Relaxed surfaces of Gd2Fe3Ni7 (P2/m)

Miller indices refer to the conventional cell with roughly a = 4.9 Å, b = 4.0 Å, c = 8.6 Å, beta = 91.6°. A slab's termination, or an adsorbate's site, needn't be the most stable one. Unless it was free, the lattice is the bulk crystal's, which may come from another functional.

A (001) slab (6 Fe, 4 Gd and 14 Ni atoms, net moment 6 μB), relaxed in r2SCAN with the first 11 atoms held:
24
Lattice="3.9718 0 0 0 4.9289 0 0 0 31.0826" pbc="T T F"
Fe 0 0 11.968
Gd 1.986 2.464 11.968
Ni 1.986 0.035 13.367
Fe 0 1.218 14.138
Ni 0 3.664 14.1
Ni 1.986 2.387 14.837
Ni 0 2.354 16.246
Gd 1.986 4.819 16.246
Ni 1.986 2.322 17.655
Ni 0 1.045 18.392
Fe 0 3.491 18.354
Gd 1.986 0.119 7.781
Ni 0 2.628 7.77
Ni 1.986 2.54 9.102
Ni 0 1.245 9.813
Fe 0 3.713 9.789
Ni 1.986 4.895 10.552
Ni 1.986 4.649 19.119
Gd 1.986 2.199 20.503
Fe 0 4.721 20.559
Ni 1.986 4.693 22.166
Ni 0 3.394 22.507
Fe 0 0.984 22.768
Ni 1.986 2.309 23.127

A (100) slab (9 Fe, 6 Gd and 21 Ni atoms, net moment 8.7 μB), relaxed in r2SCAN with the first 12 atoms held:
36
Lattice="3.9718 0 0 0 8.5588 0 0 0 28.9757" pbc="T T F"
Gd 1.986 0.063 12.621
Ni 1.986 2.933 12.625
Ni 0 4.343 12.621
Ni 1.986 5.752 12.617
Fe 0 2.265 13.812
Ni 0 6.522 13.876
Ni 1.986 1.525 15.014
Fe 0 0.127 15.085
Gd 1.986 4.406 15.085
Ni 1.986 7.287 15.156
Ni 0 2.29 16.294
Fe 0 6.548 16.358
Gd 1.986 8.366 7.733
Ni 1.986 2.91 7.798
Ni 0 4.272 7.934
Ni 1.986 5.521 7.91
Fe 0 2.137 8.846
Ni 0 6.442 8.906
Ni 1.986 1.346 9.994
Fe 0 0.002 10.108
Gd 1.986 4.239 10.226
Ni 1.986 7.171 10.187
Ni 0 2.129 11.366
Fe 0 6.437 11.427
Ni 1.986 5.884 17.535
Gd 1.986 0.179 17.559
Ni 1.986 3.054 17.555
Ni 0 4.478 17.553
Fe 0 2.378 18.723
Ni 0 6.657 18.837
Gd 1.986 4.54 19.93
Ni 1.986 1.608 19.98
Fe 0 0.274 20.082
Ni 1.986 7.447 20.168
Ni 0 2.537 21.003
Fe 0 6.713 21.194

A (101) slab (9 Fe, 6 Gd and 21 Ni atoms, net moment 8.3 μB), relaxed in r2SCAN with the first 12 atoms held:
36
Lattice="3.9718 0 0 0 9.9858 0 0 0 26.7409" pbc="T T F"
Ni 1.986 3.722 11.913
Ni 1.986 8.758 11.966
Ni 0 5.02 12.649
Ni 0 0.063 12.681
Fe 0 2.541 12.665
Ni 0 7.534 12.665
Ni 1.986 1.361 13.417
Ni 1.986 6.31 13.364
Fe 0 6.314 14.726
Fe 0 1.31 14.828
Gd 1.986 3.812 14.777
Gd 1.986 8.805 14.777
Ni 1.986 1.332 7.965
Ni 1.986 6.303 8.019
Fe 0 0.033 8.343
Ni 0 2.482 8.542
Ni 0 5.077 8.572
Ni 0 7.456 8.616
Ni 1.986 3.782 8.853
Ni 1.986 8.756 8.893
Gd 1.986 1.249 10.546
Fe 0 3.779 10.482
Gd 1.986 6.257 10.603
Fe 0 8.788 10.552
Ni 1.986 1.313 16.177
Ni 1.986 6.257 16.152
Ni 0 0.112 16.892
Ni 0 2.589 16.908
Fe 0 5.119 16.932
Ni 0 7.562 16.882
Ni 1.986 8.857 17.642
Ni 1.986 3.919 17.679
Gd 1.986 1.363 18.855
Fe 0 3.891 18.902
Gd 1.986 6.421 18.949
Fe 0 8.846 18.876

A (10-3) slab (15 Fe, 10 Gd and 35 Ni atoms, net moment 14.5 μB), relaxed in r2SCAN with the first 16 atoms held:
60
Lattice="3.9718 0 0 0 16.8937 0 0 0 27.8441" pbc="T T F"
Ni 0 4.154 12.7
Fe 0 8.394 12.683
Ni 0 12.633 12.665
Ni 0 16.84 12.683
Ni 1.986 0.633 13.914
Fe 0 1.994 13.925
Gd 1.986 6.269 13.931
Ni 1.986 9.133 13.871
Fe 0 10.543 13.937
Ni 1.986 11.904 13.947
Gd 1.986 14.715 13.931
Ni 1.986 3.404 13.99
Fe 0 4.144 15.179
Ni 0 8.383 15.161
Ni 0 12.59 15.179
Ni 0 16.798 15.196
Fe 0 0.105 7.776
Ni 0 8.374 7.868
Ni 0 12.705 7.915
Ni 1.986 0.822 8.809
Fe 0 2.214 8.944
Fe 0 10.484 8.905
Gd 1.986 14.786 8.926
Gd 1.986 6.322 8.986
Ni 1.986 9.125 8.969
Ni 1.986 11.864 8.983
Ni 1.986 3.448 9.186
Ni 0 0.01 10.122
Ni 0 4.232 10.202
Ni 0 8.378 10.219
Fe 0 12.651 10.196
Ni 1.986 4.902 11.391
Fe 0 6.252 11.442
Gd 1.986 10.528 11.45
Ni 1.986 13.414 11.355
Fe 0 14.808 11.419
Ni 1.986 16.137 11.416
Gd 1.986 2.049 11.465
Ni 1.986 7.646 11.477
Gd 1.986 1.98 16.389
Ni 1.986 4.888 16.412
Fe 0 6.302 16.432
Gd 1.986 10.455 16.357
Fe 0 14.634 16.437
Ni 1.986 7.632 16.49
Ni 1.986 13.293 16.491
Ni 1.986 16.009 16.54
Ni 0 4.207 17.676
Ni 0 8.335 17.712
Ni 0 12.554 17.703
Fe 0 16.791 17.689
Ni 1.986 3.38 18.655
Ni 1.986 9.136 18.702
Ni 1.986 11.729 18.692
Gd 1.986 6.228 18.812
Ni 1.986 0.705 18.905
Gd 1.986 14.6 18.936
Fe 0 2.111 18.958
Fe 0 10.445 18.971
Ni 0 16.714 19.937

A (10-2) slab (12 Fe, 8 Gd and 28 Ni atoms, net moment 11.7 μB), relaxed in r2SCAN with the first 18 atoms held:
48
Lattice="3.9718 0 0 0 12.8877 0 0 0 28.6538" pbc="T T F"
Ni 1.986 0.874 12.373
Ni 0 5.985 12.558
Fe 0 12.366 12.582
Ni 1.986 11.028 12.835
Fe 0 1.83 13.396
Gd 1.986 8.274 13.396
Ni 1.986 5.519 13.957
Fe 0 4.181 14.21
Ni 0 10.562 14.234
Ni 1.986 2.785 14.419
Ni 0 6.431 15.032
Gd 1.986 12.874 15.032
Ni 1.986 10.076 15.645
Ni 0 2.299 15.83
Fe 0 8.68 15.854
Ni 1.986 7.342 16.108
Gd 1.986 4.588 16.668
Fe 0 11.031 16.668
Ni 0 5.218 7.888
Gd 1.986 7.45 8.532
Ni 0 0.887 8.673
Ni 1.986 4.564 9.077
Fe 0 3.162 9.262
Ni 0 9.564 9.384
Ni 1.986 1.842 9.613
Fe 0 5.525 10.129
Gd 1.986 11.925 10.111
Ni 1.986 9.194 10.709
Ni 0 1.344 10.98
Fe 0 7.865 10.96
Ni 1.986 6.492 11.109
Gd 1.986 3.683 11.764
Ni 0 10.135 11.76
Ni 1.986 1.82 17.259
Fe 0 0.501 17.461
Ni 0 6.833 17.572
Ni 1.986 11.989 17.72
Ni 0 2.709 18.331
Gd 1.986 9.099 18.262
Ni 0 11.591 19.084
Ni 1.986 3.67 19.18
Fe 0 4.969 19.163
Ni 1.986 6.299 19.206
Gd 1.986 0.864 19.827
Fe 0 7.403 19.986
Ni 1.986 10.944 20.184
Fe 0 9.781 20.748
Ni 1.986 8.418 20.857
